Relaxed structures: Pnma BaCu2Se2(001) on Pnma YF3(010)

2 cells of BaCu2Se2(001) on 3 of YF3(010), with [010] along [001]; the film is strained by +3.9% and +0.5% in the plane and −1.2% along its normal. The learned potential PET-MAD placed the film on the substrate, for up to three pairs of terminations. DFT then relaxed up to 6 Å on each side of the interface, with the rest of the substrate held and the rest of the film rigid, and the same atoms of each slab alone.

The strained slab of Pnma BaCu2Se2(001) alone (20 Ba, 40 Cu and 40 Se atoms), relaxed in r2SCAN+rVV10:
100
Lattice="4.3396 0 0 0 19.1092 0 0 0 40.32" pbc="T T F"
Se 3.267 4.253 7.422
Se 3.266 13.807 7.422
Ba 1.097 6.571 7.614
Ba 1.096 16.125 7.613
Ba 1.098 2.18 8.909
Se 3.264 8.958 8.947
Ba 1.097 11.734 8.909
Se 3.263 18.513 8.947
Cu 3.269 4.832 9.75
Cu 3.268 14.386 9.75
Cu 1.109 8.447 10.363
Cu 1.102 18.002 10.362
Se 1.099 5.883 10.541
Se 1.097 15.437 10.541
Cu 3.277 0.282 11.228
Cu 3.275 9.836 11.227
Se 3.268 2.815 11.283
Se 3.267 12.37 11.283
Cu 1.098 3.763 12.056
Cu 1.097 13.318 12.055
Se 1.096 9.382 12.626
Se 1.097 18.937 12.626
Ba 3.268 6.704 12.725
Ba 3.267 16.258 12.725
Ba 3.264 1.876 14.312
Ba 3.264 11.431 14.312
Se 1.096 4.559 14.381
Se 1.096 14.114 14.381
Cu 1.094 8.597 14.969
Cu 1.094 18.151 14.969
Cu 3.264 5.153 15.699
Se 3.265 7.658 15.723
Cu 3.264 14.707 15.699
Se 3.265 17.212 15.723
Se 1.097 1.06 16.6
Cu 1.095 3.565 16.625
Se 1.097 10.615 16.6
Cu 1.095 13.12 16.625
Cu 3.265 0.127 17.351
Cu 3.265 9.681 17.351
Se 3.263 4.159 17.94
Se 3.263 13.714 17.94
Ba 1.095 6.847 18.01
Ba 1.095 16.401 18.01
Ba 1.098 2.065 19.624
Ba 1.098 11.619 19.624
Se 3.267 8.937 19.696
Se 3.267 18.491 19.696
Cu 3.269 4.899 20.284
Cu 3.269 14.454 20.284
Se 1.097 5.839 21.032
Cu 1.097 8.342 21.008
Se 1.097 15.393 21.032
Cu 1.097 17.896 21.008
Cu 3.266 0.377 21.934
Se 3.266 2.882 21.912
Cu 3.266 9.932 21.934
Se 3.266 12.437 21.912
Cu 1.097 3.815 22.663
Cu 1.097 13.37 22.663
Ba 3.267 6.649 23.321
Se 1.099 9.338 23.25
Ba 3.267 16.204 23.321
Se 1.099 18.892 23.25
Ba 3.264 1.876 24.934
Ba 3.264 11.431 24.934
Se 1.096 4.559 25.003
Se 1.096 14.114 25.003
Cu 1.094 8.597 25.591
Cu 1.094 18.151 25.591
Cu 3.264 5.153 26.321
Se 3.265 7.658 26.344
Cu 3.264 14.707 26.321
Se 3.265 17.212 26.344
Se 1.097 1.06 27.221
Cu 1.095 3.565 27.247
Se 1.097 10.615 27.221
Cu 1.095 13.12 27.247
Cu 3.265 0.127 27.972
Cu 3.265 9.681 27.972
Se 3.264 4.16 28.577
Ba 1.095 6.718 28.557
Se 3.264 13.715 28.577
Ba 1.095 16.272 28.557
Ba 1.096 2.224 30.178
Ba 1.096 11.778 30.178
Se 3.269 8.89 30.299
Se 3.269 18.445 30.299
Cu 3.262 5.076 31.009
Cu 3.262 14.63 31.009
Cu 1.103 8.348 31.261
Cu 1.103 17.902 31.261
Se 1.092 5.948 31.677
Se 1.092 15.503 31.677
Cu 3.264 0.73 32.075
Cu 3.264 10.285 32.075
Cu 1.106 3.867 32.823
Cu 1.106 13.422 32.823
Se 3.274 2.829 32.89
Se 3.274 12.383 32.89

The interface (20 Ba, 40 Cu, 108 F, 40 Se and 36 Y atoms), relaxed in r2SCAN+rVV10:
244
Lattice="4.3396 0 0 0 19.1092 0 0 0 60.48" pbc="T T F"
F 3.741 1.006 6.74
F 2.769 4.191 6.74
F 3.741 7.376 6.74
F 2.769 10.561 6.74
F 3.741 13.746 6.74
F 2.769 16.93 6.74
F 1.725 0.131 7.964
Y 2.512 2.375 8.008
F 0.448 3.318 7.964
Y 3.999 5.559 8.007
F 1.725 6.501 7.964
Y 2.512 8.745 8.008
F 0.448 9.688 7.964
Y 3.999 11.929 8.007
F 1.725 12.87 7.964
Y 2.512 15.115 8.008
F 0.448 16.057 7.964
Y 3.999 18.299 8.007
F 3.79 1.052 9.324
F 2.72 4.237 9.326
F 3.79 7.422 9.324
F 2.72 10.607 9.326
F 3.79 13.792 9.324
F 2.72 16.976 9.326
F 1.651 2.14 10.159
F 0.52 5.327 10.159
F 1.651 8.51 10.159
F 0.52 11.697 10.159
F 1.651 14.88 10.159
F 0.52 18.067 10.159
Y 0.273 0.836 11.451
F 3.97 3.051 11.46
Y 1.893 4.021 11.451
F 2.541 6.234 11.46
Y 0.273 7.206 11.451
F 3.97 9.421 11.46
Y 1.893 10.391 11.451
F 2.541 12.603 11.46
Y 0.273 13.576 11.451
F 3.97 15.791 11.46
Y 1.893 16.761 11.451
F 2.541 18.973 11.46
F 1.659 2.127 12.739
F 0.511 5.311 12.739
F 1.659 8.496 12.739
F 0.511 11.681 12.739
F 1.659 14.866 12.739
F 0.511 18.051 12.739
F 3.829 1.058 13.602
F 2.68 4.243 13.602
F 3.829 7.428 13.602
F 2.68 10.613 13.602
F 3.829 13.798 13.602
F 2.68 16.983 13.602
F 1.801 0.134 14.879
Y 2.441 2.351 14.879
F 0.369 3.319 14.879
Y 4.068 5.535 14.879
F 1.801 6.504 14.879
Y 2.441 8.72 14.879
F 0.369 9.689 14.879
Y 4.068 11.905 14.879
F 1.801 12.874 14.879
Y 2.441 15.09 14.879
F 0.369 16.059 14.879
Y 4.068 18.275 14.879
F 3.829 1.058 16.157
F 2.68 4.243 16.157
F 3.829 7.428 16.157
F 2.68 10.613 16.157
F 3.829 13.798 16.157
F 2.68 16.983 16.157
F 1.659 2.127 17.019
F 0.511 5.311 17.019
F 1.659 8.496 17.019
F 0.511 11.681 17.019
F 1.659 14.866 17.019
F 0.511 18.051 17.019
Y 0.272 0.834 18.297
F 3.97 3.051 18.297
Y 1.898 4.019 18.297
F 2.539 6.236 18.297
Y 0.272 7.204 18.297
F 3.97 9.42 18.297
Y 1.898 10.389 18.297
F 2.539 12.605 18.297
Y 0.272 13.574 18.297
F 3.97 15.79 18.297
Y 1.898 16.759 18.297
F 2.539 18.975 18.297
F 1.659 2.127 19.574
F 0.511 5.311 19.574
F 1.659 8.496 19.574
F 0.511 11.681 19.574
F 1.659 14.866 19.574
F 0.511 18.051 19.574
F 3.829 1.058 20.437
F 2.68 4.243 20.437
F 3.829 7.428 20.437
F 2.68 10.613 20.437
F 3.829 13.798 20.437
F 2.68 16.983 20.437
F 1.812 0.132 21.719
Y 2.463 2.336 21.703
F 0.372 3.317 21.717
Y 4.047 5.542 21.701
F 1.778 6.508 21.702
Y 2.42 8.713 21.724
F 0.354 9.692 21.706
Y 4.035 11.909 21.685
F 1.793 12.882 21.72
Y 2.45 15.118 21.724
F 0.386 16.065 21.711
Y 4.083 18.267 21.754
F 3.844 1.035 23.022
F 2.661 4.234 22.968
F 3.77 7.42 23.02
F 2.654 10.589 22.993
F 3.838 13.805 22.966
F 2.743 16.968 23.057
F 1.659 2.117 23.839
F 0.472 5.308 23.819
F 0.499 11.67 23.797
F 1.537 8.494 23.855
F 1.677 14.88 23.868
F 0.627 18.056 23.884
Y 1.847 4.005 25.063
F 2.504 6.239 25.071
Y 1.749 10.376 25.094
F 2.605 12.531 25.124
Y 0.308 13.55 25.055
Y 0.408 0.809 25.167
F 3.92 3.011 25.163
Y 0.211 7.143 25.192
F 3.792 9.444 25.198
F 3.968 15.76 25.205
Y 1.899 16.706 25.32
F 2.664 19.049 25.261
F 0.554 5.229 26.343
F 1.441 8.607 26.391
F 0.568 11.808 26.423
F 1.579 14.654 26.416
F 0.622 18.148 26.41
F 1.647 2.325 26.496
Se 3.015 6.663 28.215
Se 2.896 16.658 28.228
Cu 1.663 8.584 28.515
Cu 2.803 19.043 28.668
Cu 0.732 16.092 29.047
Cu 0.817 6.384 29.212
Se 0.655 0.842 29.357
Ba 2.848 3.352 29.475
Se 0.704 10.418 29.502
Ba 2.884 12.873 29.502
Ba 3.055 8.176 31.206
Se 0.752 14.932 31.238
Se 0.775 5.296 31.337
Ba 2.967 17.607 31.316
Cu 0.753 1.405 31.709
Cu 0.853 10.907 31.835
Se 2.929 2.285 32.543
Cu 2.934 4.804 32.56
Se 2.998 11.906 32.576
Cu 2.936 14.394 32.551
Cu 0.815 6.412 33.496
Se 0.814 8.917 33.474
Cu 0.815 15.966 33.496
Se 0.814 18.471 33.474
Cu 2.986 0.295 34.225
Cu 2.986 9.85 34.225
Se 2.987 5.818 34.812
Se 2.987 15.372 34.812
Ba 0.816 3.129 34.883
Ba 0.816 12.684 34.883
Ba 0.813 7.911 36.496
Ba 0.813 17.465 36.496
Se 2.985 1.039 36.565
Se 2.985 10.594 36.565
Cu 2.982 5.077 37.153
Cu 2.982 14.631 37.153
Cu 0.813 1.633 37.883
Se 0.814 4.138 37.907
Cu 0.813 11.187 37.883
Se 0.814 13.692 37.907
Cu 2.983 0.045 38.809
Se 2.985 7.095 38.784
Cu 2.983 9.6 38.809
Se 2.985 16.649 38.784
Cu 0.814 6.162 39.535
Cu 0.814 15.716 39.535
Se 0.812 0.639 40.123
Se 0.812 10.194 40.123
Ba 2.984 3.327 40.194
Ba 2.984 12.881 40.194
Ba 2.986 8.099 41.808
Ba 2.986 17.654 41.808
Se 0.816 5.417 41.88
Se 0.816 14.971 41.88
Cu 0.818 1.379 42.468
Cu 0.818 10.934 42.468
Se 2.985 2.319 43.216
Cu 2.985 4.822 43.192
Se 2.985 11.873 43.216
Cu 2.985 14.376 43.192
Cu 0.815 6.412 44.117
Se 0.814 8.917 44.096
Cu 0.815 15.966 44.117
Se 0.814 18.471 44.096
Cu 2.986 0.295 44.847
Cu 2.986 9.85 44.847
Se 2.987 5.818 45.434
Se 2.987 15.372 45.434
Ba 0.816 3.129 45.505
Ba 0.816 12.684 45.505
Ba 0.813 7.911 47.118
Ba 0.813 17.465 47.118
Se 2.985 1.039 47.187
Se 2.985 10.594 47.187
Cu 2.982 5.077 47.775
Cu 2.982 14.631 47.775
Cu 0.813 1.633 48.505
Se 0.814 4.138 48.528
Cu 0.813 11.187 48.505
Se 0.814 13.692 48.528
Se 2.985 7.059 49.43
Cu 2.985 9.548 49.408
Se 2.985 16.614 49.43
Cu 2.985 19.103 49.408
Cu 0.813 6.114 50.293
Cu 0.813 15.669 50.293
Se 0.815 0.577 50.704
Ba 2.983 3.206 50.67
Se 0.815 10.132 50.704
Ba 2.983 12.761 50.67
Ba 2.985 8.202 52.41
Ba 2.985 17.757 52.41
Se 0.816 5.635 52.668
Se 0.816 15.19 52.668
Cu 0.815 1.722 52.923
Cu 0.815 11.276 52.923
Cu 2.99 4.595 53.328
Cu 2.99 14.15 53.328
Se 2.985 2.192 53.797
Se 2.985 11.746 53.797

The strained slab of Pnma BaCu2Se2(001) alone (20 Ba, 40 Cu and 40 Se atoms), relaxed in r2SCAN+rVV10:
100
Lattice="4.3396 0 0 0 19.1092 0 0 0 40.32" pbc="T T F"
Se 2.672 6.55 7.293
Se 2.915 16.456 7.42
Cu 1.518 8.521 7.719
Cu 2.812 18.851 7.885
Cu 0.503 6.322 8.299
Cu 0.748 16.012 8.26
Se 0.672 0.772 8.56
Se 0.691 10.443 8.648
Ba 2.826 3.33 8.814
Ba 2.907 12.948 8.819
Ba 2.984 8.145 10.39
Se 0.673 5.329 10.538
Se 0.755 14.887 10.528
Ba 2.939 17.525 10.537
Cu 0.729 1.322 10.931
Cu 0.802 10.867 11.022
Se 2.898 2.268 11.789
Cu 2.882 4.799 11.802
Se 2.957 11.847 11.809
Cu 2.927 14.339 11.824
Cu 0.769 6.393 12.724
Se 0.768 8.898 12.703
Cu 0.769 15.947 12.724
Se 0.768 18.452 12.703
Cu 2.939 0.276 13.453
Cu 2.939 9.831 13.453
Se 2.941 5.799 14.04
Se 2.941 15.353 14.04
Ba 0.769 3.11 14.111
Ba 0.769 12.665 14.111
Ba 0.767 7.892 15.724
Ba 0.767 17.447 15.724
Se 2.938 1.02 15.793
Se 2.938 10.575 15.793
Cu 2.936 5.058 16.381
Cu 2.936 14.613 16.381
Cu 0.766 1.614 17.111
Se 0.767 4.119 17.135
Cu 0.766 11.168 17.111
Se 0.767 13.674 17.135
Cu 2.937 0.026 18.037
Se 2.939 7.076 18.012
Cu 2.937 9.581 18.037
Se 2.939 16.631 18.012
Cu 0.768 6.143 18.763
Cu 0.768 15.697 18.763
Se 0.766 0.62 19.352
Ba 2.938 3.308 19.422
Se 0.766 10.175 19.352
Ba 2.938 12.862 19.422
Ba 2.94 8.081 21.036
Ba 2.94 17.635 21.036
Se 0.769 5.398 21.108
Se 0.769 14.952 21.108
Cu 0.771 1.361 21.696
Cu 0.771 10.915 21.696
Se 2.939 2.3 22.444
Cu 2.939 4.803 22.42
Se 2.939 11.855 22.444
Cu 2.939 14.357 22.42
Cu 0.769 6.393 23.345
Se 0.768 8.898 23.324
Cu 0.769 15.947 23.345
Se 0.768 18.452 23.324
Cu 2.939 0.276 24.075
Cu 2.939 9.831 24.075
Ba 0.769 3.11 24.733
Se 2.941 5.799 24.662
Ba 0.769 12.665 24.733
Se 2.941 15.353 24.662
Ba 0.767 7.892 26.346
Ba 0.767 17.447 26.346
Se 2.938 1.02 26.415
Se 2.938 10.575 26.415
Cu 2.936 5.058 27.003
Cu 2.936 14.613 27.003
Cu 0.766 1.614 27.733
Cu 0.766 11.168 27.733
Se 0.767 4.119 27.756
Se 0.767 13.674 27.756
Cu 2.938 9.529 28.636
Cu 2.938 19.084 28.636
Se 2.939 7.04 28.658
Se 2.939 16.595 28.658
Cu 0.767 6.096 29.521
Cu 0.767 15.65 29.521
Se 0.769 0.558 29.932
Ba 2.937 3.187 29.898
Se 0.769 10.113 29.932
Ba 2.937 12.742 29.898
Ba 2.939 8.183 31.638
Ba 2.939 17.738 31.638
Se 0.77 5.616 31.896
Se 0.77 15.171 31.896
Cu 0.768 1.703 32.151
Cu 0.768 11.258 32.151
Cu 2.944 4.576 32.556
Cu 2.944 14.131 32.556
Se 2.939 2.173 33.025
Se 2.939 11.727 33.025

The interface (20 Ba, 40 Cu, 108 F, 40 Se and 36 Y atoms), relaxed in r2SCAN+rVV10:
244
Lattice="4.3396 0 0 0 19.1092 0 0 0 60.48" pbc="T T F"
F 3.741 1.006 6.684
F 2.769 4.191 6.684
F 3.741 7.376 6.684
F 2.769 10.561 6.684
F 3.741 13.746 6.684
F 2.769 16.93 6.684
F 1.725 0.131 7.908
F 0.448 3.318 7.908
F 1.725 6.501 7.908
F 0.448 9.688 7.908
F 1.725 12.87 7.908
F 0.448 16.057 7.908
Y 2.512 2.375 7.952
Y 3.999 5.559 7.951
Y 2.512 8.745 7.952
Y 3.999 11.929 7.951
Y 2.512 15.115 7.952
Y 3.999 18.299 7.951
F 3.79 1.052 9.268
F 2.72 4.237 9.27
F 3.79 7.422 9.268
F 2.72 10.607 9.27
F 3.79 13.792 9.268
F 2.72 16.976 9.27
F 1.651 2.14 10.103
F 0.52 5.327 10.103
F 1.651 8.51 10.103
F 0.52 11.697 10.103
F 1.651 14.88 10.103
F 0.52 18.067 10.103
Y 0.273 0.836 11.395
F 3.97 3.051 11.404
Y 1.893 4.021 11.395
F 2.541 6.234 11.404
Y 0.273 7.206 11.395
F 3.97 9.421 11.404
Y 1.893 10.391 11.395
F 2.541 12.603 11.404
Y 0.273 13.576 11.395
F 3.97 15.791 11.404
Y 1.893 16.761 11.395
F 2.541 18.973 11.404
F 1.659 2.127 12.683
F 0.511 5.311 12.683
F 1.659 8.496 12.683
F 0.511 11.681 12.683
F 1.659 14.866 12.683
F 0.511 18.051 12.683
F 3.829 1.058 13.546
F 2.68 4.243 13.546
F 3.829 7.428 13.546
F 2.68 10.613 13.546
F 3.829 13.798 13.546
F 2.68 16.983 13.546
F 1.801 0.134 14.823
Y 2.441 2.351 14.823
F 0.369 3.319 14.823
Y 4.068 5.535 14.823
F 1.801 6.504 14.823
Y 2.441 8.72 14.823
F 0.369 9.689 14.823
Y 4.068 11.905 14.823
F 1.801 12.874 14.823
Y 2.441 15.09 14.823
F 0.369 16.059 14.823
Y 4.068 18.275 14.823
F 3.829 1.058 16.101
F 2.68 4.243 16.101
F 3.829 7.428 16.101
F 2.68 10.613 16.101
F 3.829 13.798 16.101
F 2.68 16.983 16.101
F 1.659 2.127 16.963
F 0.511 5.311 16.963
F 1.659 8.496 16.963
F 0.511 11.681 16.963
F 1.659 14.866 16.963
F 0.511 18.051 16.963
Y 0.272 0.834 18.241
F 3.97 3.051 18.241
Y 1.898 4.019 18.241
F 2.539 6.236 18.241
Y 0.272 7.204 18.241
F 3.97 9.42 18.241
Y 1.898 10.389 18.241
F 2.539 12.605 18.241
Y 0.272 13.574 18.241
F 3.97 15.79 18.241
Y 1.898 16.759 18.241
F 2.539 18.975 18.241
F 1.659 2.127 19.518
F 0.511 5.311 19.518
F 1.659 8.496 19.518
F 0.511 11.681 19.518
F 1.659 14.866 19.518
F 0.511 18.051 19.518
F 3.829 1.058 20.381
F 2.68 4.243 20.381
F 3.829 7.428 20.381
F 2.68 10.613 20.381
F 3.829 13.798 20.381
F 2.68 16.983 20.381
F 1.79 0.139 21.649
Y 4.051 5.537 21.64
F 0.379 9.694 21.649
Y 2.458 15.092 21.641
Y 2.437 2.343 21.672
F 0.368 3.319 21.655
F 1.797 6.511 21.655
Y 2.45 8.732 21.663
Y 4.071 11.898 21.672
F 1.8 12.873 21.654
F 0.371 16.065 21.656
Y 4.058 18.287 21.663
F 2.684 4.222 22.945
F 3.828 7.428 22.934
F 3.823 13.777 22.945
F 2.679 16.981 22.934
F 3.791 1.044 22.979
F 2.717 10.598 22.979
F 0.533 5.307 23.745
F 1.633 14.861 23.745
F 1.586 2.12 23.807
F 1.642 8.515 23.793
F 0.581 11.675 23.806
F 0.524 18.068 23.792
Y 0.329 7.169 25.05
Y 1.838 16.723 25.049
F 3.884 3.061 25.15
Y 1.82 4.017 25.054
F 2.609 6.217 25.079
F 3.928 9.417 25.149
Y 0.345 13.572 25.055
F 3.898 15.771 25.079
F 2.577 18.971 25.144
Y 0.288 0.789 25.168
Y 1.877 10.344 25.167
F 2.619 12.614 25.152
F 1.597 2.232 26.344
F 0.587 5.38 26.322
F 1.565 8.425 26.344
F 0.561 11.782 26.341
F 1.582 14.933 26.32
F 0.604 17.98 26.343
Se 3.757 0.903 28.353
Se 2.718 10.469 28.371
Cu 1.76 2.134 28.481
Cu 0.386 11.691 28.476
Cu 2.939 8.337 29.102
Cu 3.509 17.89 29.099
Se 0.981 4.085 29.556
Se 1.127 13.653 29.554
Cu 1.233 6.461 29.882
Cu 0.885 16.03 29.88
Cu 3.163 3.261 30.241
Cu 3.284 12.811 30.217
Se 3.374 7.042 30.924
Se 3.078 16.601 30.925
Ba 1.217 0.394 31.006
Ba 0.887 9.947 31.007
Se 3.266 2.34 32.666
Ba 1.071 4.903 32.655
Se 3.178 11.896 32.664
Ba 1.032 14.458 32.652
Cu 3.224 7.858 33.255
Cu 3.224 17.412 33.255
Cu 1.052 1.745 33.979
Se 1.052 8.797 34.003
Cu 1.052 11.3 33.979
Se 1.052 18.352 34.003
Cu 3.221 3.335 34.904
Se 3.22 5.84 34.883
Cu 3.221 12.89 34.904
Se 3.22 15.395 34.883
Cu 1.052 6.773 35.633
Cu 1.052 16.328 35.633
Se 1.053 2.741 36.221
Se 1.053 12.296 36.221
Ba 3.222 0.053 36.292
Ba 3.222 9.607 36.292
Ba 3.219 4.834 37.905
Ba 3.219 14.389 37.905
Se 1.051 7.518 37.974
Se 1.051 17.072 37.974
Cu 1.049 2 38.562
Cu 1.049 11.555 38.562
Se 3.22 1.061 39.315
Cu 3.219 8.111 39.291
Se 3.22 10.616 39.315
Cu 3.219 17.665 39.291
Se 1.052 4.018 40.192
Cu 1.049 6.523 40.217
Se 1.052 13.573 40.192
Cu 1.049 16.078 40.217
Cu 3.22 3.085 40.943
Cu 3.22 12.64 40.943
Se 3.218 7.117 41.532
Se 3.218 16.672 41.532
Ba 1.05 0.25 41.602
Ba 1.05 9.805 41.602
Ba 1.053 5.023 43.217
Ba 1.053 14.578 43.217
Se 3.222 2.34 43.288
Se 3.222 11.895 43.288
Cu 3.224 7.858 43.876
Cu 3.224 17.412 43.876
Cu 1.052 1.745 44.601
Se 1.052 8.797 44.625
Cu 1.052 11.3 44.601
Se 1.052 18.352 44.625
Cu 3.221 3.335 45.526
Se 3.22 5.84 45.505
Cu 3.221 12.89 45.526
Se 3.22 15.395 45.505
Cu 1.052 6.773 46.255
Cu 1.052 16.328 46.255
Se 1.053 2.741 46.842
Se 1.053 12.296 46.842
Ba 3.222 0.053 46.913
Ba 3.222 9.607 46.913
Ba 3.219 4.834 48.526
Ba 3.219 14.389 48.526
Se 1.051 7.518 48.595
Se 1.051 17.072 48.595
Cu 1.048 1.921 49.144
Cu 1.048 11.475 49.144
Cu 3.222 8.017 49.941
Cu 3.222 17.571 49.941
Se 3.218 0.99 49.953
Se 3.218 10.545 49.953
Se 1.052 4.025 50.704
Se 1.052 13.58 50.704
Cu 1.047 6.562 50.87
Cu 1.047 16.117 50.87
Cu 3.218 2.992 51.49
Cu 3.218 12.547 51.49
Se 3.217 7.132 52.25
Se 3.217 16.687 52.25
Ba 1.048 0.318 52.308
Ba 1.048 9.872 52.308
Ba 1.054 4.72 53.624
Ba 1.054 14.275 53.624
Se 3.22 2.393 53.806
Se 3.22 11.947 53.806

The strained slab of Pnma BaCu2Se2(001) alone (20 Ba, 40 Cu and 40 Se atoms), relaxed in r2SCAN+rVV10:
100
Lattice="4.3396 0 0 0 19.1092 0 0 0 40.32" pbc="T T F"
Se 3.749 0.908 7.459
Se 2.696 10.469 7.47
Cu 1.697 2.033 7.647
Cu 0.413 11.592 7.646
Cu 2.948 8.386 8.31
Cu 3.487 17.939 8.305
Se 0.999 4.062 8.687
Se 1.094 13.625 8.686
Cu 1.276 6.433 9.074
Cu 0.822 15.996 9.072
Cu 3.179 3.217 9.347
Cu 3.254 12.771 9.337
Se 3.405 7.043 10.09
Se 3.03 16.602 10.09
Ba 1.171 0.384 10.195
Ba 0.917 9.938 10.196
Se 3.253 2.326 11.829
Ba 1.066 4.876 11.815
Se 3.175 11.882 11.828
Ba 1.022 14.431 11.813
Cu 3.216 7.834 12.425
Cu 3.216 17.389 12.425
Cu 1.044 1.722 13.149
Cu 1.044 11.276 13.149
Se 1.044 8.773 13.173
Se 1.044 18.328 13.173
Cu 3.213 3.312 14.074
Se 3.213 5.816 14.053
Cu 3.213 12.866 14.074
Se 3.213 15.371 14.053
Cu 1.044 6.75 14.803
Cu 1.044 16.304 14.803
Se 1.046 2.718 15.391
Se 1.046 12.272 15.391
Ba 3.214 0.029 15.462
Ba 3.214 9.584 15.462
Ba 3.212 4.811 17.075
Se 1.043 7.494 17.143
Ba 3.212 14.365 17.075
Se 1.043 17.048 17.143
Cu 1.041 1.977 17.732
Cu 1.041 11.531 17.732
Se 3.212 1.038 18.485
Cu 3.211 8.087 18.461
Se 3.212 10.592 18.485
Cu 3.211 17.642 18.461
Se 1.044 3.995 19.362
Cu 1.042 6.499 19.387
Se 1.044 13.549 19.362
Cu 1.042 16.054 19.387
Cu 3.212 3.061 20.113
Cu 3.212 12.616 20.113
Se 3.21 7.093 20.702
Se 3.21 16.648 20.702
Ba 1.042 0.226 20.772
Ba 1.042 9.781 20.772
Ba 1.045 4.999 22.387
Ba 1.045 14.554 22.387
Se 3.214 2.317 22.458
Se 3.214 11.871 22.458
Cu 3.216 7.834 23.046
Cu 3.216 17.389 23.046
Cu 1.044 1.722 23.771
Se 1.044 8.773 23.795
Cu 1.044 11.276 23.771
Se 1.044 18.328 23.795
Cu 3.213 3.312 24.696
Se 3.213 5.816 24.675
Cu 3.213 12.866 24.696
Se 3.213 15.371 24.675
Cu 1.044 6.75 25.425
Cu 1.044 16.304 25.425
Se 1.046 2.718 26.012
Se 1.046 12.272 26.012
Ba 3.214 0.029 26.084
Ba 3.214 9.584 26.084
Ba 3.212 4.811 27.696
Ba 3.212 14.365 27.696
Se 1.043 7.494 27.765
Se 1.043 17.048 27.765
Cu 1.041 1.897 28.314
Cu 1.041 11.452 28.314
Se 3.211 0.967 29.123
Cu 3.214 7.993 29.111
Se 3.211 10.521 29.123
Cu 3.214 17.548 29.111
Se 1.044 4.001 29.874
Se 1.044 13.556 29.874
Cu 1.039 6.538 30.04
Cu 1.039 16.093 30.04
Cu 3.21 2.969 30.66
Cu 3.21 12.523 30.66
Se 3.209 7.109 31.42
Se 3.209 16.663 31.42
Ba 1.04 0.294 31.478
Ba 1.04 9.849 31.478
Ba 1.046 4.697 32.794
Ba 1.046 14.251 32.794
Se 3.212 2.369 32.977
Se 3.212 11.924 32.977
